Relaxed structures: Ag3In with Cu on 6 of 15 Ag sites

The cell and atoms relaxed within their starting symmetry. The learned potential PET-MAD chose the sites of any additives.

The crystal (Ag9Cu6In5), relaxed in r2SCAN:
20
Lattice="5.9093 0.0136 0.0092 0.0186 7.099 0.4582 -2.9467 -1.8348 7.7721" pbc="T T T"
In 0.015 6.806 0.6
Ag 2.974 6.779 0.741
Cu 1.375 4.499 1.021
Cu 4.566 4.469 1.076
Cu 0.054 2.501 1.84
In 2.915 2.485 1.84
Cu 1.337 0.429 2.395
Cu 4.576 0.446 2.384
Ag 2.971 5.241 3.206
In 0.054 5.16 3.298
Cu 1.422 2.83 4.09
Ag -1.408 2.867 4.087
In 2.938 0.474 4.598
Ag 0.023 0.466 4.717
Ag 1.511 5.113 5.803
Ag -1.449 5.16 5.85
Ag 2.941 2.707 6.472
In 0.044 2.723 6.594
Ag -1.501 0.285 7.21
Ag 1.512 0.258 7.25
